Relaxed structures from a DFT study of Ni on Ga's site at the threading screw (c-type) dislocation in GaN (P63mc)

They can include metastable forms and reference structures, such as a clean host or a free molecule. Learned potentials proposed many of the starting structures, and made any amorphous part.

The defect in the dipole's cell (Ga335N336Ni, net moment 1 μB), relaxed in r2SCAN:
672
Lattice="17.5781 -19.2567 2.5678 20.6375 19.2567 -2.5087 0 0 10.3674" pbc="T T T"
N 15.376 13.296 -1.385
N 16.966 10.532 -1.336
N 23.312 10.559 -1.302
N 24.889 13.33 -1.29
N 20.137 10.551 -1.241
N 18.537 13.315 -1.183
N 21.714 13.325 -1.157
N 23.281 16.095 -0.986
Ga 13.753 8.694 -0.917
Ga 26.524 8.729 -0.889
N 20.101 16.087 -0.939
Ga 15.345 11.45 -0.797
Ga 15.351 5.946 -0.66
Ga 24.94 5.973 -0.682
Ga 16.945 8.7 -0.683
Ga 23.335 8.722 -0.668
Ga 24.922 11.477 -0.732
Ga 20.14 8.715 -0.598
Ga 18.533 11.46 -0.615
Ga 21.729 11.469 -0.595
Ga 16.925 14.211 -0.565
Ga 18.551 5.959 -0.512
Ga 21.747 5.971 -0.516
Ga 20.118 14.214 -0.454
Ga 23.313 14.223 -0.507
Ga 23.357 3.229 -0.353
Ga 16.966 3.209 -0.331
Ga 20.164 3.218 -0.284
N 4.242 3.237 -0.247
Ga 18.501 16.959 -0.229
Ga 21.691 16.966 -0.219
Ga 12.201 0.461 0.018
Ga 15.396 0.466 -0.011
Ga 18.59 0.468 -0.001
Ga 21.784 0.477 0.002
N 32.807 3.237 0.021
N 7.491 3.226 0.06
N 9.261 0.387 0.235
Ga 2.624 2.287 0.237
Ga 23.404 -2.266 0.374
Ga 5.822 2.284 0.356
Ga 34.443 2.271 0.402
N 28.267 -3.191 0.495
Ga 13.829 -2.281 0.48
N 9.052 5.944 0.502
N 31.231 5.98 0.479
Ga 26.601 -2.249 0.614
N 29.581 3.247 0.65
Ga 31.248 2.284 0.692
N 10.621 8.697 0.695
N 29.655 8.738 0.736
Ga 24.989 -5.019 0.778
N 8.945 -3.142 0.776
N 10.74 3.209 0.807
N 7.426 -5.921 0.919
Ga 12.243 -5.019 0.907
Ga 10.633 -2.241 0.937
Ga 9.05 2.383 0.872
Ga 7.392 5.028 0.873
Ga 32.872 5.033 0.859
N 28.065 5.977 0.929
N 12.225 5.939 0.971
N 13.795 8.692 1.039
Ga 10.649 -7.765 1.141
Ga 26.568 -7.791 1.08
Ga 8.986 7.774 1.149
N 26.485 8.736 1.067
Ga 28.155 -5.013 1.19
N 31.384 -3.181 1.151
N 15.391 11.439 1.157
N 24.896 11.499 1.224
N 5.806 -3.161 1.317
N 26.519 3.165 1.33
Ga 29.713 5.042 1.321
N 15.378 5.917 1.297
N 24.915 5.95 1.274
N 16.968 8.685 1.272
N 23.318 8.719 1.286
N 18.551 11.466 1.339
Ga 29.74 -7.797 1.447
Ga 9.06 -4.981 1.362
N 13.806 3.134 1.436
Ga 10.585 5.02 1.39
N 18.561 5.93 1.444
N 21.741 5.944 1.439
N 20.142 8.706 1.356
N 21.723 11.481 1.359
N 16.969 14.23 1.391
N 23.301 14.254 1.448
Ga 7.475 -7.767 1.498
N 34.505 -3.167 1.531
Ga 29.759 -2.192 1.512
Ga 12.165 7.782 1.536
Ga 28.114 7.811 1.545
N 20.13 14.239 1.5
N 28.331 0.351 1.645
N 16.983 3.162 1.627
N 23.353 3.176 1.604
Ga 13.757 10.531 1.648
Ga 31.323 -5.041 1.689
N 7.158 -0.369 1.665
N 20.169 3.175 1.672
Ga 26.52 10.57 1.716
N 18.534 16.997 1.726
N 21.701 17.003 1.736
Ga 5.87 -5.029 1.785
N 4.154 -0.389 1.809
Ga 28.153 2.288 1.827
Ga 26.542 5.049 1.809
Ga 15.35 7.779 1.839
Ga 24.935 7.807 1.845
Ga 15.364 13.254 1.847
Ga 7.39 -2.251 1.889
N 1.008 -0.407 1.861
N 32.863 -0.374 1.901
N 36.048 -0.407 1.934
N 15.422 0.393 1.945
N 25.014 0.402 1.923
Ga 13.756 5.024 1.866
Ga 16.95 10.525 1.895
Ga 23.332 10.559 1.926
Ga 24.922 13.321 1.938
N 12.255 0.289 1.974
N 18.603 0.416 1.955
N 21.798 0.42 1.959
Ga 18.548 7.788 1.996
Ga 21.742 7.802 1.999
Ga 20.138 10.547 1.989
Ga 18.534 13.29 2.047
N 29.576 -0.293 2.09
Ga 12.234 2.218 2.052
Ga 16.957 5.039 2.094
Ga 23.349 5.054 2.077
Ga 21.726 13.303 2.072
Ga 4.239 -2.279 2.19
Ga 32.89 -2.295 2.169
N 2.612 2.351 2.193
Ga 20.155 5.047 2.157
Ga 23.311 16.059 2.24
N 15.386 -16.028 2.317
N 18.6 -16.025 2.257
N 17.023 -2.336 2.275
N 20.217 -2.327 2.255
N 23.423 -2.327 2.331
Ga 8.803 0.343 2.31
Ga 15.389 2.287 2.313
Ga 24.961 2.304 2.264
N 5.8 2.379 2.305
Ga 20.114 16.044 2.289
N 13.84 -2.36 2.432
Ga 18.576 2.298 2.391
Ga 21.768 2.304 2.385
N 34.433 2.343 2.362
N 16.998 -13.289 2.507
N 20.208 -13.287 2.513
N 18.617 -5.07 2.481
N 21.816 -5.065 2.528
N 18.607 -10.549 2.607
N 17.012 -7.81 2.629
N 20.214 -7.808 2.615
N 15.421 -5.078 2.582
N 26.658 -2.343 2.589
Ga 2.59 0.461 2.594
Ga 5.71 0.473 2.587
N 13.791 -13.282 2.659
N 23.423 -13.294 2.692
N 15.404 -10.548 2.686
N 21.814 -10.549 2.684
N 25.014 -5.055 2.733
Ga 17.016 -0.453 2.695
Ga 20.199 -0.446 2.693
Ga 23.395 -0.437 2.712
Ga 26.601 -0.433 2.731
Ga 34.466 0.441 2.71
Ga 31.355 0.547 2.708
Ga 37.64 0.452 2.676
N 31.223 2.431 2.674
Ga 17.004 -16.974 2.811
N 13.813 -7.811 2.795
N 23.415 -7.804 2.753
Ga 13.851 -0.458 2.75
N 8.963 2.27 2.828
N 7.421 5.057 2.827
N 32.846 5.085 2.815
N 25.016 -10.557 2.916
N 12.201 -10.53 2.912
N 12.232 -5.087 2.859
N 10.678 -2.42 2.897
N 26.602 -7.807 3.036
Ga 18.622 -3.2 2.973
Ga 21.81 -3.191 3.006
Ga 4.197 3.21 2.979
Ga 15.413 -14.225 3.132
Ga 18.603 -14.222 3.064
Ga 21.79 -14.223 3.149
N 10.608 -7.766 3.098
N 28.203 -5.077 3.146
Ga 15.447 -3.208 3.064
Ga 10.717 -0.533 3.105
N 9.032 7.762 3.107
Ga 17.015 -11.47 3.239
Ga 20.2 -11.467 3.241
Ga 17.03 -5.959 3.201
Ga 20.211 -5.952 3.178
Ga 25.009 -3.171 3.178
Ga 32.872 3.207 3.244
Ga 15.431 -8.716 3.342
Ga 18.614 -8.712 3.256
Ga 21.798 -8.709 3.321
Ga 23.394 -5.945 3.306
N 9.007 -4.988 3.323
Ga 7.375 3.177 3.272
N 29.634 5.036 3.282
Ga 13.828 -11.463 3.391
Ga 23.383 -11.472 3.402
N 29.786 -7.806 3.404
Ga 13.854 -5.97 3.383
Ga 12.303 -3.237 3.363
N 10.629 4.968 3.352
Ga 24.975 -8.718 3.537
N 7.43 -7.75 3.455
N 29.936 -2.492 3.476
N 12.206 7.749 3.494
N 28.068 7.799 3.502
Ga 12.239 -8.698 3.571
Ga 26.558 -5.96 3.604
N 31.413 -5.092 3.64
N 13.79 10.526 3.604
Ga 10.651 -11.456 3.683
Ga 10.653 -5.928 3.726
N 5.838 -4.978 3.744
Ga 28.203 -3.246 3.697
Ga 8.98 5.921 3.726
Ga 31.29 5.952 3.705
N 26.485 10.567 3.672
N 7.423 -2.171 3.848
N 27.972 2.229 3.783
N 13.801 4.984 3.824
N 26.471 5.032 3.766
N 15.38 7.762 3.795
N 24.899 7.799 3.8
N 16.963 10.536 3.848
N 15.37 13.304 3.8
Ga 9.062 -8.688 3.901
Ga 28.151 -8.72 3.869
Ga 29.642 3.206 3.88
N 18.556 7.779 3.949
Ga 10.573 8.694 3.922
N 20.135 10.554 3.943
N 23.31 10.562 3.881
N 24.888 13.331 3.894
Ga 29.748 -5.976 4.037
Ga 9.075 -3.162 3.98
N 12.245 2.177 3.997
Ga 10.567 3.136 3.999
N 16.973 5.01 4.049
N 23.314 5.035 4.03
N 21.728 7.794 3.952
Ga 29.701 8.725 3.963
N 18.533 13.32 4.003
N 21.712 13.327 4.028
Ga 7.473 -5.926 4.146
N 32.974 -2.262 4.12
N 4.245 -2.232 4.146
Ga 29.724 -0.724 4.14
N 20.147 5.025 4.111
N 24.884 2.274 4.218
Ga 12.157 5.928 4.198
Ga 28.11 5.974 4.158
N 20.097 16.09 4.246
N 23.279 16.096 4.198
N 15.39 2.246 4.268
N 18.568 2.264 4.345
N 21.738 2.272 4.339
Ga 13.751 8.696 4.267
Ga 26.521 8.73 4.295
Ga 31.382 -3.31 4.411
Ga 15.342 11.455 4.388
Ga 5.888 -3.174 4.541
N 2.632 0.5 4.547
N 5.841 0.533 4.519
Ga 15.349 5.947 4.524
Ga 24.93 5.981 4.502
Ga 16.943 8.703 4.501
Ga 23.331 8.726 4.516
Ga 24.921 11.478 4.452
N 20.167 -0.483 4.648
N 37.657 0.491 4.632
Ga 26.519 3.241 4.555
Ga 20.137 8.718 4.586
Ga 18.53 11.464 4.569
Ga 21.727 11.472 4.589
Ga 16.918 14.218 4.621
N 13.78 -0.507 4.707
N 16.984 -0.49 4.65
N 23.322 -0.483 4.665
N 26.401 -0.488 4.69
N 31.289 0.414 4.673
N 34.475 0.482 4.666
Ga 13.748 3.198 4.658
Ga 18.547 5.962 4.672
Ga 21.74 5.976 4.668
Ga 20.115 14.217 4.731
Ga 23.312 14.224 4.678
N 16.996 -16.917 4.768
Ga 34.508 -3.225 4.76
Ga 23.336 3.239 4.829
N 18.603 -3.226 4.928
Ga 7.501 -0.403 4.903
Ga 28.006 0.492 4.924
N 4.243 3.237 4.937
Ga 16.961 3.211 4.853
Ga 20.153 3.223 4.9
N 18.6 -14.176 5.018
N 15.395 -3.23 5.021
N 21.806 -3.225 4.962
Ga 4.248 -0.449 5.043
Ga 18.494 16.962 4.957
Ga 21.688 16.967 4.966
N 15.4 -14.18 5.088
N 21.798 -14.169 5.103
N 20.213 -5.965 5.133
N 25.01 -3.227 5.136
Ga 1.043 -0.46 5.09
Ga 32.871 -0.5 5.112
N 10.463 -0.405 5.087
N 17.004 -11.442 5.193
N 20.207 -11.44 5.194
N 18.609 -8.704 5.209
N 17.007 -5.965 5.156
Ga 36.069 -0.474 5.164
Ga 12.199 0.462 5.202
Ga 15.39 0.467 5.173
Ga 18.576 0.469 5.183
Ga 21.747 0.48 5.187
Ga 24.884 0.509 5.161
N 7.492 3.226 5.244
N 32.808 3.213 5.203
N 13.803 -11.438 5.346
N 15.404 -8.702 5.296
N 21.814 -8.708 5.275
N 13.796 -5.959 5.339
N 23.418 -5.969 5.262
N 12.167 -3.202 5.327
N 23.409 -11.453 5.357
N 9.261 0.387 5.418
Ga 2.626 2.287 5.42
Ga 15.409 -16.059 5.542
Ga 18.594 -16.051 5.485
N 12.198 -8.696 5.527
N 25.014 -8.724 5.493
Ga 17.011 -2.283 5.503
Ga 20.198 -2.28 5.482
Ga 5.823 2.284 5.539
N 10.606 -11.457 5.641
N 26.614 -5.968 5.563
Ga 23.382 -2.268 5.555
Ga 34.455 2.261 5.584
Ga 17.008 -13.302 5.736
Ga 20.191 -13.298 5.742
N 10.589 -5.93 5.686
Ga 18.613 -5.034 5.711
N 28.233 -3.189 5.653
Ga 13.826 -2.281 5.664
N 9.052 5.944 5.686
N 31.232 5.968 5.662
Ga 18.606 -10.545 5.837
N 28.198 -8.733 5.827
Ga 20.205 -7.789 5.845
Ga 15.427 -5.036 5.813
Ga 21.799 -5.032 5.757
Ga 26.554 -2.257 5.783
Ga 31.263 2.222 5.843
N 29.589 3.198 5.831
Ga 13.831 -13.296 5.887
Ga 23.375 -13.306 5.918
Ga 15.423 -10.544 5.916
Ga 21.792 -10.546 5.913
N 9.018 -8.694 5.858
Ga 17.019 -7.79 5.86
N 10.62 8.698 5.879
N 29.656 8.734 5.92
Ga 13.833 -7.787 6.025
Ga 23.389 -7.791 5.982
N 29.786 -5.958 5.994
Ga 24.976 -5.026 5.962
N 8.944 -3.142 5.96
N 10.74 3.21 5.99
Ga 32.87 5.018 6.042
Ga 24.978 -10.56 6.143
Ga 12.238 -10.539 6.139
N 7.425 -5.921 6.103
Ga 12.242 -5.019 6.091
Ga 10.632 -2.242 6.121
Ga 9.05 2.383 6.056
Ga 7.393 5.028 6.057
N 28.07 5.964 6.112
N 12.225 5.94 6.154
N 13.794 8.695 6.223
Ga 10.648 -7.765 6.325
Ga 26.565 -7.792 6.263
N 31.359 -3.159 6.344
Ga 8.986 7.773 6.333
N 26.487 8.732 6.251
N 15.386 11.448 6.341
Ga 28.14 -5.01 6.37
N 24.896 11.498 6.408
Ga 9.059 -4.981 6.546
N 5.805 -3.161 6.501
N 26.511 3.167 6.518
Ga 29.718 5.019 6.493
N 15.377 5.918 6.481
N 24.914 5.951 6.459
N 16.966 8.689 6.455
N 20.141 8.708 6.54
N 23.317 8.72 6.47
N 18.548 11.471 6.523
N 21.722 11.482 6.543
Ga 29.737 -7.793 6.631
N 13.806 3.134 6.619
Ga 10.585 5.02 6.574
N 18.559 5.932 6.628
N 21.739 5.946 6.623
N 16.958 14.242 6.575
N 23.299 14.255 6.633
Ga 7.474 -7.767 6.682
N 34.493 -3.157 6.72
Ga 29.69 -2.221 6.731
Ga 12.165 7.783 6.72
Ga 28.117 7.803 6.727
N 20.125 14.242 6.684
N 7.157 -0.369 6.849
N 16.981 3.163 6.811
N 23.347 3.179 6.788
Ga 13.754 10.536 6.832
Ga 31.315 -5.031 6.873
N 28.201 0.351 6.912
N 20.166 3.176 6.857
Ga 26.52 10.567 6.899
N 18.519 17.002 6.911
N 21.695 17.004 6.921
Ga 5.869 -5.028 6.969
N 1.006 -0.407 7.046
N 4.153 -0.389 6.994
Ga 28.147 2.294 7.013
Ga 13.756 5.025 7.05
Ga 26.541 5.05 6.993
Ga 15.349 7.781 7.023
Ga 24.935 7.808 7.029
Ga 15.353 13.266 7.03
Ga 7.389 -2.251 7.074
N 36.039 -0.404 7.123
N 32.826 -0.349 7.092
N 15.42 0.394 7.129
N 18.598 0.417 7.14
N 21.785 0.422 7.146
N 24.979 0.409 7.125
Ga 16.946 10.53 7.078
Ga 23.331 10.56 7.11
Ga 24.921 13.321 7.121
N 12.253 0.289 7.158
Ga 12.234 2.218 7.236
Ga 18.547 7.79 7.18
Ga 21.741 7.804 7.183
Ga 20.135 10.55 7.173
Ga 18.527 13.297 7.23
N 29.46 -0.3 7.29
Ga 16.956 5.04 7.278
Ga 20.154 5.049 7.342
Ga 23.347 5.056 7.261
Ga 21.722 13.306 7.256
N 18.603 -16.024 7.441
Ga 4.238 -2.278 7.374
N 20.21 -2.327 7.439
Ga 32.871 -2.276 7.354
N 2.613 2.351 7.377
Ga 23.307 16.06 7.424
N 15.391 -16.029 7.499
N 17.019 -2.336 7.459
N 23.407 -2.326 7.514
Ga 8.802 0.343 7.494
Ga 15.388 2.287 7.498
Ga 24.955 2.309 7.452
N 34.44 2.346 7.543
N 5.801 2.379 7.489
Ga 20.104 16.048 7.472
N 13.838 -2.36 7.616
Ga 18.574 2.298 7.575
Ga 21.765 2.306 7.57
N 16.998 -13.289 7.691
N 20.208 -13.287 7.697
N 18.614 -5.071 7.665
N 21.81 -5.066 7.712
N 13.788 -13.29 7.844
N 18.607 -10.549 7.791
N 17.01 -7.812 7.813
N 20.212 -7.809 7.799
N 15.419 -5.078 7.766
N 26.618 -2.35 7.758
Ga 2.588 0.461 7.778
Ga 5.709 0.473 7.771
N 31.236 2.415 7.838
N 23.423 -13.294 7.876
N 15.402 -10.551 7.87
N 21.814 -10.55 7.868
N 23.412 -7.807 7.937
N 25.003 -5.059 7.918
Ga 13.85 -0.458 7.934
Ga 17.013 -0.453 7.88
Ga 20.193 -0.446 7.879
Ga 23.382 -0.437 7.901
Ga 26.578 -0.441 7.906
Ga 34.444 0.446 7.893
Ga 31.277 0.537 7.939
Ga 37.634 0.453 7.861
Ga 17.008 -16.975 7.994
N 13.812 -7.813 7.979
N 12.231 -5.088 8.043
N 8.964 2.269 8.012
N 7.421 5.057 8.011
N 32.848 5.08 7.997
N 25.015 -10.559 8.099
N 12.199 -10.534 8.095
N 10.677 -2.42 8.081
Ga 18.603 -14.222 8.248
N 26.598 -7.811 8.218
Ga 15.446 -3.208 8.248
Ga 18.618 -3.201 8.157
Ga 21.802 -3.193 8.19
Ga 4.197 3.21 8.163
Ga 15.414 -14.227 8.316
Ga 21.79 -14.223 8.333
N 10.608 -7.768 8.282
N 28.181 -5.075 8.328
Ga 10.717 -0.534 8.289
N 9.032 7.762 8.291
Ga 17.014 -11.471 8.423
Ga 20.2 -11.468 8.425
Ga 18.613 -8.713 8.44
Ga 17.028 -5.96 8.385
Ga 20.208 -5.953 8.362
Ga 24.99 -3.176 8.36
Ga 32.876 3.201 8.425
Ga 15.429 -8.718 8.526
Ga 21.796 -8.711 8.505
Ga 23.387 -5.949 8.49
N 9.006 -4.989 8.507
Ga 12.302 -3.238 8.547
Ga 7.375 3.177 8.456
N 10.63 4.968 8.536
N 29.645 5.042 8.453
Ga 13.826 -11.468 8.574
Ga 23.382 -11.473 8.586
N 7.43 -7.752 8.639
N 29.783 -7.801 8.588
Ga 13.853 -5.971 8.566
N 29.841 -2.495 8.65
Ga 24.972 -8.72 8.721
N 12.207 7.748 8.678
N 28.071 7.796 8.684
Ga 12.238 -8.701 8.754
Ga 26.548 -5.966 8.788
N 31.4 -5.075 8.821
N 13.792 10.522 8.788
Ga 10.651 -11.464 8.866
Ga 10.653 -5.93 8.91
N 5.838 -4.978 8.927
Ga 28.15 -3.24 8.892
N 26.487 5.02 8.95
Ga 8.98 5.921 8.91
Ga 31.296 5.957 8.888
N 26.486 10.565 8.855
N 7.422 -2.171 9.032
N 28.039 2.226 8.971
N 13.802 4.983 9.008
N 15.382 7.76 8.978
N 24.904 7.792 8.984
Ga 9.062 -8.691 9.085
Ga 28.149 -8.719 9.053
Ga 29.683 3.226 9.062
N 18.558 7.776 9.133
N 21.731 7.789 9.136
Ga 10.574 8.693 9.106
Ga 29.703 8.725 9.147
Ga 29.736 -5.967 9.216
Ga 9.075 -3.163 9.164
N 12.247 2.176 9.181
Ga 10.568 3.135 9.184
N 16.976 5.009 9.233
N 23.323 5.028 9.215
Ga 7.473 -5.927 9.33
N 4.242 -2.232 9.33
N 32.938 -2.235 9.305
Ni 29.974 -0.757 9.29
N 20.152 5.022 9.295
Ga 28.119 5.973 9.341
N 24.918 2.27 9.403
Ga 12.158 5.927 9.381
N 15.393 2.246 9.452
N 18.575 2.263 9.53
N 21.754 2.27 9.524
Ga 31.333 -3.284 9.579
Ga 5.886 -3.174 9.725
N 2.627 0.5 9.731
N 5.839 0.533 9.704
Ga 26.554 3.228 9.741
N 16.993 -0.489 9.835
N 20.191 -0.481 9.835
N 34.435 0.49 9.848
N 37.642 0.491 9.816
Ga 13.751 3.197 9.842
Ga 34.483 -3.209 9.941
N 13.784 -0.506 9.891
N 23.385 -0.477 9.856
N 26.575 -0.464 9.864
N 16.998 -16.916 9.952
Ga 28.218 0.508 10.027
N 31.186 0.531 9.981
N 18.61 -3.224 10.113
N 21.821 -3.22 10.148
Ga 7.5 -0.403 10.087
N 18.601 -14.175 10.202
N 15.399 -3.228 10.205
Ga 4.244 -0.449 10.226
N 15.402 -14.179 10.272
N 21.798 -14.169 10.287
N 17.009 -5.964 10.34
N 20.218 -5.962 10.317
N 25.043 -3.21 10.325
Ga 1.034 -0.459 10.272
Ga 32.81 -0.467 10.305
Ga 36.044 -0.467 10.343
N 10.464 -0.404 10.271
Ga 24.983 0.497 10.326
N 17.005 -11.441 10.377
N 20.208 -11.439 10.378
N 18.611 -8.702 10.393
N 23.426 -5.963 10.448
N 23.41 -11.452 10.541
N 13.804 -11.439 10.529
N 15.405 -8.702 10.48
N 21.817 -8.705 10.46
N 13.798 -5.958 10.523
N 12.169 -3.202 10.51
Ga 15.411 -16.059 10.727
Ga 18.595 -16.051 10.669
N 12.199 -8.695 10.711
N 25.016 -8.723 10.677
N 26.623 -5.967 10.748
Ga 17.016 -2.282 10.687
Ga 20.208 -2.278 10.666
N 10.61 -11.454 10.823
Ga 17.01 -13.301 10.92
Ga 20.192 -13.297 10.926
N 10.589 -5.929 10.869
Ga 18.616 -5.033 10.895
Ga 21.805 -5.028 10.942
Ga 18.607 -10.544 11.021
N 9.019 -8.694 11.041
N 28.199 -8.735 11.01
Ga 17.02 -7.789 11.043
Ga 20.207 -7.787 11.028
Ga 15.429 -5.035 10.996
Ga 13.832 -13.297 11.07
Ga 23.375 -13.305 11.102
Ga 15.424 -10.544 11.099
Ga 21.793 -10.544 11.097
Ga 13.834 -7.786 11.209
Ga 23.393 -7.788 11.166
N 29.794 -5.965 11.175
Ga 24.979 -10.559 11.327
Ga 12.24 -10.537 11.323
